Relaxed point defects in Zr3O3N2 (Cmcm)

Each is one defect in a periodic cell, named by the atoms that it adds and removes. Nearby atoms may have rearranged, and its site needn't be the most stable one. Unless it was free, the lattice is the bulk crystal's, which may come from another functional.

Mg in place of one Zr atom (MgN20O30Zr29, charge -1, atomic moments summing to 0.7 μB), loosely relaxed in r2SCAN:
80
Lattice="0 -10.6426 0 0 0 10.6463 -10.1207 -5.3213 0" pbc="T T T"
Zr -4.044 -12.167 0.614
Zr -6.082 -6.842 0.622
Zr -0.004 -1.49 0.628
Zr -8.101 -12.175 0.651
Zr -1.987 -6.872 0.668
N -10.115 -12.775 0.827
N -6.058 -12.79 0.824
N -8.095 -7.457 0.838
N -4.052 -7.466 0.819
N -2.024 -2.141 0.84
O -10.097 -15.498 1.206
O -8.089 -10.17 1.234
O -4.039 -10.175 1.221
O -6.068 -4.857 1.227
O -2.023 -4.858 1.239
Mg -10.119 -14.047 2.678
O -8.056 -13.213 2.65
Zr -8.094 -8.602 2.666
Zr -4.015 -8.609 2.671
O -10.119 -7.945 2.662
O -6.068 -7.927 2.655
O -2.072 -7.896 2.663
Zr -6.107 -3.282 2.657
Zr -2.028 -3.283 2.661
O -4.048 -2.612 2.66
O -8.088 -10.176 4.083
O -4.043 -10.182 4.092
O -0.004 -10.192 4.115
O -6.077 -4.856 4.095
O -2.026 -4.854 4.087
N -6.067 -12.789 4.493
N -8.094 -7.464 4.483
N -4.062 -7.473 4.497
N -0.006 -7.454 4.498
N -2.024 -2.141 4.483
Zr -8.143 -12.192 4.657
Zr -4.045 -12.171 4.704
Zr -1.998 -6.863 4.667
Zr -10.12 -6.816 4.695
Zr -6.069 -6.846 4.708
Zr -8.1 -9.13 5.933
Zr -4.044 -9.111 5.938
Zr -0.009 -9.124 5.887
Zr -6.084 -3.786 5.936
Zr -2.014 -3.805 5.933
N -8.101 -13.822 6.155
N -10.119 -8.518 6.166
N -6.076 -8.503 6.173
N -2.029 -8.503 6.165
N -4.049 -3.185 6.161
O -8.115 -11.11 6.546
O -2.02 -5.786 6.549
O -4.05 -11.109 6.552
O -6.071 -5.784 6.56
O -0.002 -0.477 6.568
O -6.076 -13.331 7.979
Zr -8.113 -12.664 7.978
Zr -4.046 -12.678 7.981
O -8.091 -8.019 7.992
O -4.043 -8.011 7.991
O 0 -7.994 7.986
Zr -10.119 -7.361 7.981
Zr -6.069 -7.352 7.983
Zr -2.004 -7.341 7.979
O -2.027 -2.705 7.982
O -8.104 -11.105 9.419
O -4.047 -11.106 9.406
O -6.088 -5.785 9.415
O -2.013 -5.79 9.426
O -0.011 -0.476 9.401
N -8.094 -13.819 9.806
N -10.12 -8.513 9.807
N -6.068 -8.503 9.811
N -2.015 -8.498 9.816
N -4.044 -3.182 9.799
Zr -8.107 -9.122 10.035
Zr -4.033 -9.11 10.02
Zr -6.075 -3.787 10.027
Zr -2.017 -3.808 10.035
Zr -10.108 -14.454 10.067

Mg in place of one Zr atom (MgN20O30Zr29, charge +1, atomic moments summing to 0.7 μB), loosely relaxed in r2SCAN:
80
Lattice="0 -10.6426 0 0 0 10.6463 -10.1207 -5.3213 0" pbc="T T T"
Zr -8.134 -12.171 0.634
Zr -4.078 -12.177 0.623
Zr -10.102 -6.85 0.604
Zr -6.066 -6.846 0.608
Zr -2.023 -6.843 0.611
N -8.078 -7.478 0.834
N -4.046 -7.469 0.838
N -2.031 -2.112 0.824
N -6.11 -12.79 0.884
N -0.026 -7.485 0.867
O -8.094 -10.182 1.234
O -4.025 -10.171 1.212
O -0.078 -10.173 1.244
O -6.083 -4.868 1.248
O -2.048 -4.846 1.219
Zr -4.083 -8.643 2.637
O -10.119 -7.941 2.644
Zr -2.029 -3.226 2.638
Zr -0.061 -8.729 2.676
Zr -8.122 -8.648 2.658
O -6.082 -7.957 2.663
O -2.059 -7.926 2.674
Zr -6.108 -3.286 2.678
O -4.076 -2.622 2.668
O -8.209 -13.273 2.78
O -9.968 -15.55 4.044
O -8.208 -10.24 4.101
O -4.121 -10.19 4.074
O -6.048 -4.865 4.097
O -1.986 -4.757 4.059
N -6.102 -12.769 4.493
N -8.108 -7.508 4.487
N -4.098 -7.509 4.522
N -2.034 -2.107 4.481
Zr -2.216 -6.678 4.56
Zr -4.054 -12.169 4.71
Zr -6.145 -6.835 4.675
Zr -0.006 -1.511 4.713
Zr -8.084 -12.258 4.784
N -0.287 -7.572 4.772
N -1.153 -8.127 5.712
Mg -9.753 -14.761 5.946
Zr -8.172 -9.171 5.919
Zr -4.238 -9.132 5.929
Zr -6.067 -3.815 5.978
Zr -2.047 -3.755 5.961
N -8.021 -13.817 6.206
N -6.116 -8.576 6.155
N -0.024 -3.23 6.182
N -4.061 -3.139 6.168
O -6.117 -5.827 6.535
O -2.265 -5.761 6.493
O -8.092 -11.129 6.58
O -4.012 -11.084 6.558
O -10.107 -5.874 6.569
O -3.917 -8.063 7.78
O -6.049 -13.361 8.028
Zr -8.087 -12.689 8.008
Zr -4.054 -12.665 8.001
O -8.08 -8.012 7.986
Zr -6.073 -7.36 7.983
Zr -10.112 -7.349 7.975
Zr -1.901 -7.231 7.979
O -2.032 -2.699 7.999
O -10.101 -13.197 8.153
O -8.079 -11.117 9.448
O -4.072 -11.108 9.42
O -10.113 -5.776 9.429
O -6.047 -5.793 9.401
O -1.961 -5.769 9.366
N -8.094 -13.84 9.847
N -10.108 -8.505 9.829
N -6.029 -8.498 9.763
N -2.043 -8.449 9.759
N -4.054 -3.169 9.835
Zr -8.087 -9.121 10.02
Zr -4.017 -9.126 10.013
Zr -0.009 -9.095 10.005
Zr -6.082 -3.803 10.049
Zr -2.022 -3.763 10.042

Mg in place of one Zr atom (MgN20O30Zr29, charge +3, atomic moments summing to 0.7 μB), loosely relaxed in r2SCAN:
80
Lattice="0 -10.6426 0 0 0 10.6463 -10.1207 -5.3213 0" pbc="T T T"
Zr -4.074 -12.163 0.613
Zr -8.124 -12.138 0.58
Zr -10.088 -6.874 0.564
Zr -6.053 -6.829 0.615
Zr -1.984 -6.826 0.654
N -10.112 -12.823 0.829
N -8.061 -7.454 0.816
N -2.03 -2.101 0.804
N -6.123 -12.78 0.864
N -3.999 -7.452 0.888
O -10.112 -15.509 1.178
O -8.082 -10.167 1.211
O -4.058 -10.161 1.232
O -6.077 -4.845 1.237
O -1.982 -4.832 1.221
Zr -10.095 -14.128 2.546
Zr -8.12 -8.621 2.629
Zr -4.105 -8.632 2.63
O -10.116 -7.919 2.616
Zr -6.048 -3.285 2.633
Zr -2.016 -3.227 2.6
O -4.047 -2.599 2.635
O -6.074 -7.967 2.662
O -1.915 -7.895 2.793
O -8.209 -13.234 2.856
O -2.16 -4.798 4.016
O -9.939 -15.474 4.071
O -8.226 -10.181 4.079
O -4.008 -10.132 4.12
O -6.036 -4.812 4.102
N -5.969 -12.703 4.45
N -8.121 -7.465 4.461
N -4.127 -7.42 4.503
Zr -2.311 -6.671 4.528
N -1.998 -2.157 4.476
Zr -7.824 -12.127 4.709
Zr -3.961 -12.132 4.712
Zr -6.18 -6.782 4.684
Zr -0.007 -1.51 4.7
N -0.955 -8.321 5.43
Zr -8.157 -9.118 5.926
Mg -9.472 -14.878 5.963
Zr -4.263 -9.135 5.971
N -1.948 -8.705 5.964
Zr -6.01 -3.783 5.973
Zr -2.026 -3.786 5.951
N -7.974 -13.682 6.084
N -6.13 -8.481 6.146
N -0.025 -3.219 6.152
N -4.02 -3.137 6.162
O -2.031 -5.887 6.426
O -6.175 -5.762 6.546
O -7.951 -11.058 6.556
O -4.066 -11.074 6.568
O -10.082 -5.888 6.557
O -3.968 -8.001 7.839
O -6.052 -13.34 7.988
Zr -4.046 -12.656 8.007
Zr -8.094 -12.633 7.953
O -8.087 -8.01 7.984
O -0.02 -7.91 8.026
Zr -6.084 -7.316 7.996
O -2.028 -2.731 7.986
Zr 0.001 -2.04 7.968
Zr -1.966 -7.224 8.108
O -8.103 -11.093 9.408
O -4.047 -11.085 9.419
O -10.116 -5.778 9.392
O -6.04 -5.771 9.411
O -2.013 -5.758 9.417
N -8.096 -13.808 9.767
N -10.106 -8.506 9.821
N -6.019 -8.469 9.78
N -2.031 -8.451 9.798
N -4.062 -3.152 9.824
Zr -10.102 -14.419 9.916
Zr -8.07 -9.101 10.003
Zr -4.028 -9.117 10.028
Zr -6.087 -3.783 10.014
Zr -2.026 -3.74 10.035

V in place of one Zr atom (N20O30VZr29, charge -3), loosely relaxed in r2SCAN:
80
Lattice="0 -10.6426 0 0 0 10.6463 -10.1207 -5.3213 0" pbc="T T T"
Zr -8.105 -12.197 0.626
Zr -4.041 -12.189 0.6
Zr -6.076 -6.867 0.601
Zr -2.011 -6.873 0.627
Zr -10.118 -6.841 0.615
N -6.049 -12.802 0.831
N -8.095 -7.475 0.83
N -4.068 -7.481 0.831
N 0.001 -7.445 0.803
N -2.022 -2.154 0.829
O -10.111 -15.514 1.199
O -8.095 -10.189 1.233
O -4.067 -10.2 1.223
O -6.041 -4.879 1.223
O -2.015 -4.866 1.232
O -8.057 -13.326 2.605
O -10.118 -7.977 2.643
O -2.06 -8.005 2.609
Zr -8.108 -8.621 2.682
Zr -4.046 -8.619 2.668
O -6.082 -7.953 2.655
Zr -6.075 -3.299 2.669
Zr -2.011 -3.298 2.684
O -4.034 -2.628 2.654
Zr -0.001 -8.594 2.754
O -0.024 -10.194 4.03
O -8.01 -10.155 4.097
O -4.01 -10.194 4.088
O -6.109 -4.875 4.088
O -2.121 -4.832 4.095
N 0.001 -7.056 4.175
N -6.067 -12.806 4.469
N -8.097 -7.452 4.493
N -4.05 -7.482 4.47
N -2.02 -2.13 4.492
Zr -4.065 -12.188 4.71
Zr -6.052 -6.867 4.713
Zr -8.175 -12.223 4.763
Zr -1.944 -6.898 4.762
Zr -10.115 -6.782 4.796
V -10.117 -14.248 5.513
Zr -8.088 -9.131 5.919
Zr -3.958 -9.11 5.931
Zr -6.161 -3.789 5.933
Zr -2.035 -3.808 5.918
N -8.227 -13.925 6.166
N -1.895 -8.594 6.166
N -6.051 -8.53 6.163
N -4.068 -3.205 6.162
N -0.001 -3.211 6.167
O -8.123 -11.116 6.579
O -4.068 -11.124 6.552
O -10.11 -5.791 6.56
O -6.044 -5.805 6.552
O -1.995 -5.792 6.579
Zr -10.118 -7.31 7.946
O -6.09 -13.361 7.962
Zr -8.152 -12.712 7.963
Zr -4.058 -12.7 7.962
O -8.091 -8.008 7.979
O -4.03 -8.038 7.964
Zr -6.059 -7.381 7.962
Zr -1.965 -7.388 7.962
O -2.029 -2.682 7.979
O 0.001 -7.837 8.191
O -8.06 -11.125 9.421
O -4.059 -11.123 9.404
O -6.069 -5.802 9.404
O -2.066 -5.803 9.422
O -0.007 -0.472 9.417
N -8.073 -13.854 9.823
N -6.076 -8.518 9.79
N -2.045 -8.532 9.821
N -4.044 -3.197 9.788
N 0.001 -3.199 9.797
Zr -8.11 -9.135 10.026
Zr -4.046 -9.128 10.03
Zr 0 -9.109 10.034
Zr -6.074 -3.808 10.029
Zr -2.01 -3.813 10.026

V in place of one Zr atom (N20O30VZr29, charge -2, atomic moments summing to 2.7 μB), loosely relaxed in r2SCAN:
80
Lattice="0 -10.6426 0 0 0 10.6463 -10.1207 -5.3213 0" pbc="T T T"
Zr -4.048 -12.173 0.61
Zr -6.069 -6.851 0.611
Zr -10.119 -6.81 0.621
Zr -8.132 -12.19 0.66
Zr -1.984 -6.87 0.66
N -6.054 -12.794 0.823
N -10.119 -12.746 0.82
N -8.095 -7.463 0.835
N -4.063 -7.474 0.822
N -2.022 -2.141 0.835
O -10.116 -15.509 1.21
O -8.082 -10.173 1.237
O -4.049 -10.184 1.227
O -6.06 -4.863 1.226
O -2.03 -4.852 1.236
V -10.117 -13.936 2.66
O -8.033 -13.225 2.66
Zr -8.097 -8.601 2.66
Zr -4.024 -8.61 2.66
O -10.119 -7.948 2.659
O -6.074 -7.934 2.659
O -2.084 -7.903 2.66
Zr -6.096 -3.287 2.66
Zr -2.025 -3.28 2.659
O -4.04 -2.613 2.66
O -10.117 -15.51 4.11
O -8.081 -10.173 4.082
O -4.051 -10.184 4.092
O -6.061 -4.863 4.093
O -2.031 -4.852 4.081
N -6.053 -12.794 4.496
N -10.118 -12.745 4.501
N -8.095 -7.463 4.484
N -4.064 -7.473 4.496
N -2.021 -2.141 4.484
Zr -8.131 -12.19 4.659
Zr -4.047 -12.173 4.709
Zr -6.069 -6.852 4.708
Zr -1.984 -6.87 4.657
Zr -10.119 -6.811 4.698
Zr -8.105 -9.128 5.932
Zr -4.041 -9.108 5.931
Zr 0.001 -9.108 5.862
Zr -6.078 -3.787 5.931
Zr -2.012 -3.808 5.932
N -8.092 -13.827 6.157
N -10.119 -8.517 6.167
N -6.079 -8.509 6.169
N -2.027 -8.507 6.158
N -4.04 -3.188 6.168
O -8.098 -11.111 6.547
O -2.026 -5.789 6.546
O -4.051 -11.11 6.556
O -6.075 -5.788 6.556
O -0.003 -0.469 6.565
O -10.12 -13.298 7.983
O -6.072 -13.337 7.983
Zr -8.115 -12.674 7.983
Zr -4.043 -12.683 7.982
O -8.098 -8.015 7.983
O -4.047 -8.015 7.982
Zr -10.117 -7.353 7.983
Zr -6.071 -7.362 7.982
Zr -2 -7.353 7.982
O -2.021 -2.695 7.982
O -8.1 -11.111 9.419
O -4.054 -11.11 9.408
O -6.076 -5.788 9.409
O -2.027 -5.789 9.42
O -0.005 -0.469 9.402
N -8.092 -13.827 9.809
N -10.12 -8.515 9.799
N -6.079 -8.509 9.796
N -2.027 -8.506 9.807
N -4.04 -3.187 9.797
Zr -8.105 -9.128 10.034
Zr -4.041 -9.109 10.034
Zr -6.078 -3.787 10.034
Zr -2.012 -3.807 10.034
Zr 0 -9.108 10.103

V in place of one Zr atom (N20O30VZr29, charge -1, atomic moments summing to 1.8 μB), loosely relaxed in r2SCAN:
80
Lattice="0 -10.6426 0 0 0 10.6463 -10.1207 -5.3213 0" pbc="T T T"
Zr -8.093 -12.171 0.608
Zr -4.046 -12.176 0.609
Zr -6.072 -6.854 0.609
Zr -2.025 -6.849 0.609
Zr 0.001 -1.523 0.621
N -10.119 -12.778 0.834
N -6.065 -12.789 0.841
N -8.094 -7.466 0.839
N -4.053 -7.468 0.84
N -2.025 -2.145 0.839
O -10.115 -15.504 1.243
O -8.099 -10.176 1.23
O -4.045 -10.185 1.228
O -6.065 -4.863 1.228
O -2.012 -4.855 1.23
O -8.09 -13.28 2.647
O -2.028 -7.958 2.647
Zr -8.106 -8.609 2.671
Zr -4.043 -8.616 2.668
Zr -0.001 -8.601 2.672
O -6.072 -7.955 2.665
O -10.119 -7.944 2.657
Zr -6.079 -3.294 2.668
Zr -2.015 -3.287 2.671
O -4.046 -2.634 2.666
O -10.118 -15.445 4.127
O -8.08 -10.174 4.099
O -4.028 -10.189 4.088
O -6.084 -4.869 4.089
O -2.031 -4.851 4.098
N -10.119 -12.733 4.435
N -6.081 -12.798 4.485
N -8.098 -7.454 4.488
N -4.038 -7.476 4.485
N -2.02 -2.131 4.488
Zr -8.136 -12.189 4.726
Zr -4.058 -12.182 4.71
Zr -6.061 -6.86 4.711
Zr -1.983 -6.867 4.726
Zr -10.119 -6.791 4.754
V -10.12 -14.441 5.824
Zr -8.095 -9.112 5.935
Zr -3.996 -9.12 5.939
Zr -6.123 -3.799 5.939
Zr -2.024 -3.79 5.934
N -8.164 -13.856 6.146
N -1.957 -8.533 6.145
N -6.062 -8.518 6.161
N -4.058 -3.196 6.16
N 0.001 -3.158 6.167
O -8.122 -11.112 6.561
O -4.065 -11.117 6.552
O -6.061 -5.796 6.552
O -2.002 -5.79 6.56
O -10.119 -5.741 6.562
O -6.088 -13.356 7.965
Zr -8.139 -12.7 7.964
Zr -4.058 -12.687 7.973
O -8.093 -7.998 7.981
O -4.032 -8.033 7.966
Zr -6.059 -7.366 7.973
Zr -1.978 -7.378 7.963
Zr -10.118 -7.3 7.964
O -2.027 -2.675 7.98
O 0.001 -7.959 8.082
O -8.092 -11.111 9.414
O -4.06 -11.114 9.411
O -6.068 -5.793 9.411
O -2.033 -5.79 9.413
O -0.005 -0.456 9.433
N -8.086 -13.83 9.816
N -6.072 -8.506 9.799
N -2.034 -8.509 9.815
N -4.048 -3.184 9.798
N 0 -3.169 9.798
Zr -8.106 -9.119 10.023
Zr -4.044 -9.123 10.029
Zr 0 -9.108 10.023
Zr -6.076 -3.802 10.029
Zr -2.013 -3.798 10.023

V in place of one Zr atom (N40O60VZr59, charge +1), relaxed in r2SCAN:
160
Lattice="8.0965 10.6426 0 -8.0965 0 -10.6463 -4.0483 10.6426 10.6463" pbc="T T T"
N -2.026 8.501 -9.806
O -0.005 11.122 -9.418
Zr -8.095 2.048 -8.091
O -6.09 2.722 -7.991
Zr -2.012 7.36 -7.979
O -4.046 8.013 -7.979
O -0.002 8.042 -7.991
O -6.115 5.766 -6.557
O -2.028 5.789 -6.548
O -4.017 11.106 -6.54
O 0.003 11.206 -6.521
N -8.094 3.105 -6.156
N -6.071 8.483 -6.153
N -2.018 8.512 -6.157
N -4.101 3.169 -6.121
Zr -6.077 3.804 -5.933
Zr -2.038 3.798 -5.935
Zr -4.043 9.109 -5.937
Zr -0.001 9.162 -5.878
Zr -2.016 14.443 -5.928
V 0.003 12.274 -5.009
Zr -4.082 1.515 -4.691
Zr -6.07 6.845 -4.7
Zr -2.017 6.863 -4.701
Zr -4.01 12.151 -4.682
N -2.065 2.116 -4.49
N -8.094 7.45 -4.472
N -4.044 7.458 -4.478
N -0.002 7.523 -4.476
N -1.77 12.694 -4.487
N 1.773 12.694 -4.491
O -6.049 4.826 -4.1
O -2.021 4.856 -4.097
O -4.034 10.176 -4.087
O 4.039 10.183 -4.088
O -0.002 10.291 -4.133
O -2.043 15.467 -4.097
O -4.102 2.598 -2.71
Zr -2.057 3.29 -2.676
O -10.119 7.94 -2.657
O -6.071 7.939 -2.658
O -2.017 7.992 -2.666
O 2.017 7.997 -2.666
Zr -8.094 8.608 -2.653
Zr -4.045 8.616 -2.653
Zr 4.048 8.617 -2.658
Zr 0 8.725 -2.683
O -3.993 13.233 -2.702
Zr -6.04 13.92 -2.662
Zr -1.966 13.949 -2.605
Zr 1.967 13.95 -2.61
O 0.001 13.465 -2.433
O -2.051 4.871 -1.25
O -6.051 4.859 -1.216
O 2.028 4.874 -1.244
O -8.089 10.181 -1.224
O -4.048 10.181 -1.221
O -0.001 10.226 -1.208
O 4.048 10.181 -1.223
O -6.051 15.495 -1.233
O -2.043 15.501 -1.212
N -2.038 2.152 -0.862
N 0 7.515 -0.861
N -8.094 7.465 -0.828
N -4.041 7.471 -0.835
N 4.044 7.467 -0.841
N -6.061 12.787 -0.844
N -2.036 12.794 -0.794
N 2.042 12.792 -0.801
N -4.048 18.114 -0.833
Zr -0.005 1.535 -0.667
Zr -6.065 6.855 -0.605
Zr -2.006 6.871 -0.631
Zr 2.006 6.872 -0.632
Zr -8.092 12.172 -0.625
Zr -4.041 12.161 -0.595
Zr 0.002 12.204 -0.591
Zr 4.043 12.16 -0.607
Zr -6.075 17.489 -0.616
Zr -2.023 17.496 -0.602
Zr -2.039 3.821 0.588
Zr 2.037 3.818 0.587
Zr -8.094 9.12 0.624
Zr -4.045 9.117 0.626
Zr 0.002 9.14 0.623
Zr 4.05 9.113 0.62
Zr -6.07 14.447 0.617
Zr 2.037 14.446 0.648
Zr -4.051 19.753 0.613
Zr -2.031 14.447 0.655
N -0.002 3.195 0.799
N -2.019 8.508 0.848
N 2.023 8.508 0.846
N -8.1 13.825 0.837
N -2.023 19.153 0.843
N -6.07 8.502 0.851
N -4.058 13.826 0.868
N 0.007 13.847 0.882
N 4.062 13.825 0.859
O -1.999 5.797 1.218
O 2.007 5.796 1.219
O -8.107 11.119 1.236
O -4.054 11.109 1.246
O 4.071 11.11 1.244
O -6.076 16.432 1.233
O -2.033 16.44 1.245
O 2.039 16.435 1.24
O 0.008 11.121 1.264
Zr -6.072 7.352 2.672
Zr -2.015 7.353 2.656
Zr 2.022 7.354 2.655
O -4.043 8.009 2.669
O 0.003 8.025 2.667
Zr -8.114 12.671 2.657
Zr -4.058 12.676 2.679
Zr 0.007 12.678 2.682
Zr 4.074 12.665 2.669
O -6.101 13.34 2.688
O -2.027 13.338 2.689
O 2.056 13.335 2.696
O 6.096 13.362 2.662
Zr -2.037 18.012 2.674
O -0.003 18.664 2.672
O -1.976 5.763 4.09
O -8.122 11.114 4.1
O -4.048 11.106 4.102
O 0.004 11.106 4.111
O -2.039 16.441 4.102
O 2.042 16.416 4.099
N -6.07 8.496 4.493
N -2.02 8.482 4.494
N -4.065 13.83 4.501
N 0.016 13.832 4.51
N 4.106 13.803 4.534
N -2.031 19.166 4.492
Zr -4.046 9.11 4.713
Zr 0.002 9.111 4.716
Zr -2.025 14.447 4.714
Zr 2.042 14.429 4.721
Zr -0.002 19.759 4.708
Zr -2.02 6.842 5.946
Zr -4.056 12.167 5.944
Zr -2.032 17.512 5.947
Zr 2.024 17.485 5.945
Zr 0.007 12.165 5.951
N 2.067 12.747 6.163
N -2.026 12.783 6.164
N -0.003 18.107 6.166
N 4.051 18.098 6.168
O -4.046 10.177 6.56
O 0.001 10.173 6.564
O -2.039 15.512 6.555
O 2.036 15.484 6.559
O -4.065 13.282 7.972
O 0.018 13.281 7.975
Zr -2.019 13.943 7.972
O 2.026 18.587 7.986
Zr 4.049 19.251 7.984
O -4.054 10.186 9.415
N -2.024 12.789 9.787

V in place of one Zr atom (N40O60VZr59, atomic moments summing to 1 μB), loosely relaxed in r2SCAN:
160
Lattice="8.0965 10.6426 0 -8.0965 0 -10.6463 -4.0483 10.6426 10.6463" pbc="T T T"
N -2.022 8.504 -9.805
O -0.002 11.12 -9.406
Zr -8.096 2.057 -8.011
O -6.075 2.722 -7.993
Zr -2.011 7.365 -7.977
O -4.043 8.016 -7.979
O -0.001 8.048 -7.986
O -6.086 5.777 -6.558
O -2.021 5.791 -6.548
O -4.018 11.106 -6.548
O 0.033 11.197 -6.509
N -8.087 3.183 -6.165
N -6.07 8.492 -6.155
N -2.018 8.517 -6.156
N -4.085 3.167 -6.132
Zr -6.106 3.804 -5.946
Zr -2.041 3.797 -5.933
Zr -4.044 9.116 -5.935
Zr -0.002 9.185 -5.889
Zr -1.99 14.424 -5.914
V 0.059 12.219 -4.879
Zr -4.075 1.522 -4.707
Zr -6.068 6.841 -4.703
Zr -2.015 6.864 -4.702
Zr -3.985 12.16 -4.696
N -2.054 2.122 -4.488
N -8.092 7.456 -4.476
N -4.045 7.459 -4.478
N -0.002 7.516 -4.476
N -1.883 12.727 -4.497
N 1.853 12.691 -4.507
O -6.065 4.83 -4.099
O -2.026 4.859 -4.093
O -4.045 10.176 -4.088
O 4.047 10.188 -4.09
O -0.017 10.28 -4.098
O -2.028 15.489 -4.085
O -4.092 2.603 -2.701
Zr -2.051 3.288 -2.67
O -10.12 7.947 -2.657
O -6.072 7.943 -2.658
O -2.022 7.981 -2.662
O 2.019 7.988 -2.662
Zr -8.096 8.609 -2.656
Zr -4.048 8.616 -2.655
Zr 4.049 8.617 -2.658
Zr -0.003 8.705 -2.679
O -4.013 13.247 -2.681
Zr -6.045 13.921 -2.667
Zr -1.973 13.92 -2.661
Zr 1.97 13.935 -2.637
O 0.008 13.377 -2.529
O -6.064 4.853 -1.229
O -2.037 4.866 -1.244
O 2.019 4.872 -1.24
O -8.094 10.181 -1.227
O -4.051 10.179 -1.223
O 0.002 10.209 -1.203
O 4.05 10.181 -1.226
O -6.061 15.5 -1.233
O -2.028 15.497 -1.222
N -2.032 2.151 -0.853
N -0.001 7.503 -0.85
N -8.094 7.463 -0.832
N -4.042 7.467 -0.836
N 4.045 7.467 -0.841
N -6.065 12.787 -0.842
N -2.03 12.788 -0.813
N 2.038 12.792 -0.816
N -4.048 18.111 -0.836
Zr -0.004 1.537 -0.627
Zr -6.066 6.85 -0.61
Zr -2.01 6.864 -0.623
Zr 2.01 6.868 -0.624
Zr -8.093 12.174 -0.621
Zr -4.041 12.167 -0.607
Zr 0 12.19 -0.606
Zr 4.046 12.167 -0.61
Zr -6.073 17.491 -0.614
Zr -2.024 17.486 -0.609
Zr -2.029 3.811 0.605
Zr 2.028 3.812 0.6
Zr -8.097 9.12 0.621
Zr -4.048 9.118 0.624
Zr 0 9.134 0.628
Zr 4.052 9.118 0.619
Zr -6.07 14.446 0.614
Zr -2.026 14.447 0.629
Zr 2.033 14.442 0.634
Zr -4.048 19.765 0.616
N 0 3.195 0.822
N -6.073 8.501 0.848
N -2.023 8.508 0.849
N 2.025 8.512 0.846
N -8.097 13.827 0.837
N -2.024 19.151 0.842
N -4.053 13.825 0.854
N 0.005 13.841 0.865
N 4.057 13.824 0.85
O -2.007 5.794 1.225
O 2.013 5.797 1.224
O -8.101 11.117 1.234
O -4.048 11.11 1.243
O 4.059 11.11 1.238
O -6.067 16.434 1.235
O -2.034 16.439 1.243
O 2.035 16.433 1.236
O 0.003 11.119 1.259
Zr -6.071 7.352 2.67
Zr -2.019 7.35 2.667
Zr 2.026 7.358 2.659
O -4.044 8.012 2.669
O 0.003 8.019 2.67
Zr -8.107 12.68 2.661
Zr -4.054 12.68 2.672
Zr 0.005 12.682 2.677
Zr 4.067 12.675 2.672
O -6.088 13.346 2.676
O -2.026 13.34 2.681
O 2.042 13.335 2.68
O 6.087 13.353 2.657
Zr -2.038 18.013 2.672
O -0.003 18.66 2.671
O -2.007 5.779 4.097
O -8.107 11.113 4.097
O -4.049 11.11 4.099
O 0.008 11.109 4.106
O -2.041 16.442 4.1
O 2.037 16.421 4.098
N -6.071 8.499 4.489
N -2.022 8.5 4.49
N -4.061 13.832 4.497
N 0.009 13.832 4.503
N 4.082 13.81 4.509
N -2.03 19.167 4.492
Zr -4.047 9.117 4.713
Zr 0.002 9.116 4.716
Zr -2.024 14.447 4.713
Zr 2.046 14.426 4.72
Zr -0.002 19.76 4.71
Zr -2.022 6.842 5.94
Zr -4.053 12.172 5.943
Zr 0.013 12.172 5.948
Zr -2.037 17.512 5.945
Zr 2.025 17.487 5.943
N -2.024 12.787 6.164
N 2.055 12.764 6.165
N -0.003 18.108 6.166
N 4.051 18.104 6.168
O -4.047 10.182 6.559
O 0.002 10.178 6.563
O -2.038 15.514 6.556
O 2.04 15.493 6.559
O -4.061 13.284 7.977
O 0.01 13.281 7.98
Zr -2.023 13.942 7.977
O 2.026 18.592 7.986
Zr 4.05 19.256 7.987
O -4.051 10.188 9.416
N -2.025 12.791 9.796

Fe in place of one Zr atom (FeN20O30Zr29, atomic moments summing to 3.8 μB), loosely relaxed in r2SCAN:
80
Lattice="0 -10.6426 0 0 0 10.6463 -10.1207 -5.3213 0" pbc="T T T"
Zr -4.036 -12.164 0.607
Zr -6.081 -6.842 0.607
Zr 0.001 -1.512 0.638
Zr -8.076 -12.197 0.688
Zr -2.041 -6.877 0.688
N -6.057 -12.777 0.821
N -8.1 -7.466 0.837
N -4.06 -7.457 0.82
N -2.017 -2.144 0.837
N -10.119 -12.874 1.099
O -8.091 -10.182 1.234
O -4.054 -10.176 1.217
O -6.056 -4.854 1.217
O -2.02 -4.861 1.234
O -10.113 -15.471 1.311
Fe -10.119 -14.004 2.66
O -7.985 -13.241 2.66
Zr -8.093 -8.611 2.66
Zr -4.065 -8.628 2.66
O -10.119 -7.939 2.659
O -6.082 -7.925 2.66
O -2.132 -7.919 2.659
Zr -6.055 -3.307 2.66
Zr -2.028 -3.291 2.659
O -4.035 -2.604 2.66
O -10.113 -15.471 4.007
O -8.091 -10.182 4.085
O -4.055 -10.176 4.102
O -6.055 -4.854 4.102
O -2.02 -4.86 4.085
N -10.118 -12.874 4.22
N -6.057 -12.777 4.498
N -8.1 -7.465 4.482
N -4.06 -7.457 4.498
N -2.017 -2.144 4.481
Zr -8.076 -12.197 4.632
Zr -2.041 -6.876 4.63
Zr -4.036 -12.164 4.712
Zr -6.081 -6.842 4.711
Zr 0.001 -1.511 4.681
Zr -10.119 -14.449 5.85
Zr -8.104 -9.124 5.935
Zr -4.036 -9.107 5.947
Zr -6.082 -3.785 5.947
Zr -2.014 -3.804 5.935
N -8.124 -13.797 6.123
N -1.994 -8.476 6.121
N -6.07 -8.508 6.168
N -4.048 -3.187 6.168
N 0.001 -3.159 6.165
O -8.154 -11.114 6.533
O -1.973 -5.793 6.533
O -0.005 -0.439 6.518
O -4.029 -11.103 6.558
O -6.098 -5.782 6.558
O -10.12 -13.345 7.982
O -6.097 -13.334 7.983
Zr -8.134 -12.656 7.983
Zr -4.044 -12.678 7.983
O -8.101 -8.006 7.983
O -4.022 -8.014 7.982
Zr -6.072 -7.356 7.983
Zr -10.118 -7.333 7.983
Zr -1.982 -7.335 7.983
O -2.018 -2.686 7.983
O -8.154 -11.114 9.434
O -4.028 -11.104 9.407
O -6.098 -5.782 9.407
O -1.974 -5.793 9.432
O -0.004 -0.439 9.448
N -8.125 -13.797 9.843
N -10.119 -8.48 9.801
N -6.07 -8.508 9.797
N -1.993 -8.476 9.844
N -4.049 -3.187 9.797
Zr -8.104 -9.124 10.031
Zr -4.036 -9.107 10.018
Zr -6.082 -3.785 10.019
Zr -2.014 -3.804 10.031
Zr -10.119 -14.449 10.116
